Relaxed structures: TiCu6Al6

In TiCu6Al6, every Cu atom was replaced by Co, Ag or Au. Each began in the structure of TiCu6Al6, and the atoms and the lattice relaxed within its symmetry.

TiCu6Al6 (Immm), relaxed in PBEsol (Quantum ESPRESSO):
{"group": "Immm", "cell": {"a": 4.962, "b": 8.338, "c": 8.429}, "sites": [["Al", "4g", 0, 0.3399, 0], ["Al", "4i", 0, 0, 0.3386], ["Al", "4j", 0, 0.5, 0.3264], ["Cu", "4h", 0, 0.2589, 0.5], ["Cu", "8k", 0.25, 0.25, 0.25], ["Ti", "2a", 0, 0, 0]]}

TiCu6Al6 (Immm), relaxed in vdW-DF3-opt2 (Quantum ESPRESSO):
{"group": "Immm", "cell": {"a": 4.996, "b": 8.359, "c": 8.469}, "sites": [["Al", "4g", 0, 0.3402, 0], ["Al", "4i", 0, 0, 0.338], ["Al", "4j", 0, 0.5, 0.328], ["Cu", "4h", 0, 0.2576, 0.5], ["Cu", "8k", 0.25, 0.25, 0.25], ["Ti", "2a", 0, 0, 0]]}

TiAg6Al6 (Immm), unstable to distortion according to a learned potential, relaxed in PBEsol (Quantum ESPRESSO):
{"group": "Immm", "cell": {"a": 5.429, "b": 8.739, "c": 9.242}, "sites": [["Ag", "4h", 0, 0.2506, 0.5], ["Ag", "8k", 0.25, 0.25, 0.25], ["Al", "4g", 0, 0.3478, 0], ["Al", "4i", 0, 0, 0.3334], ["Al", "4j", 0, 0.5, 0.338], ["Ti", "2a", 0, 0, 0]]}

TiAu6Al6 (Immm), unstable to distortion according to a learned potential, relaxed in PBEsol (Quantum ESPRESSO):
{"group": "Immm", "cell": {"a": 5.538, "b": 8.54, "c": 9.412}, "sites": [["Al", "4g", 0, 0.3476, 0], ["Al", "4i", 0, 0, 0.3248], ["Al", "4j", 0, 0.5, 0.3442], ["Au", "4h", 0, 0.238, 0.5], ["Au", "8k", 0.25, 0.25, 0.25], ["Ti", "2a", 0, 0, 0]]}

TiAu6Al6 (Immm), unstable to distortion according to a learned potential, relaxed in vdW-DF3-opt2 (Quantum ESPRESSO):
{"group": "Immm", "cell": {"a": 5.595, "b": 8.596, "c": 9.488}, "sites": [["Al", "4g", 0, 0.349, 0], ["Al", "4i", 0, 0, 0.3077], ["Al", "4j", 0, 0.5, 0.3536], ["Au", "4h", 0, 0.2165, 0.5], ["Au", "8k", 0.25, 0.25, 0.25], ["Ti", "2a", 0, 0, 0]]}

TiAg6Al6 (Immm), held on the lattice of TiCu6Al6, relaxed in r2SCAN (VASP):
{"group": "Immm", "cell": {"a": 4.968, "b": 8.371, "c": 8.449}, "sites": [["Ag", "4h", 0, 0.3258, 0.5], ["Ag", "8k", 0.25, 0.25, 0.25], ["Al", "4g", 0, 0.3447, 0], ["Al", "4i", 0, 0, 0.3533], ["Al", "4j", 0, 0.5, 0.2683], ["Ti", "2a", 0, 0, 0]]}

TiAg6Al6 (Immm), held on the lattice of TiCu6Al6, relaxed in PBEsol (Quantum ESPRESSO):
{"group": "Immm", "cell": {"a": 4.962, "b": 8.338, "c": 8.429}, "sites": [["Ag", "4h", 0, 0.326, 0.5], ["Ag", "8k", 0.25, 0.25, 0.25], ["Al", "4g", 0, 0.3431, 0], ["Al", "4i", 0, 0, 0.3531], ["Al", "4j", 0, 0.5, 0.2686], ["Ti", "2a", 0, 0, 0]]}
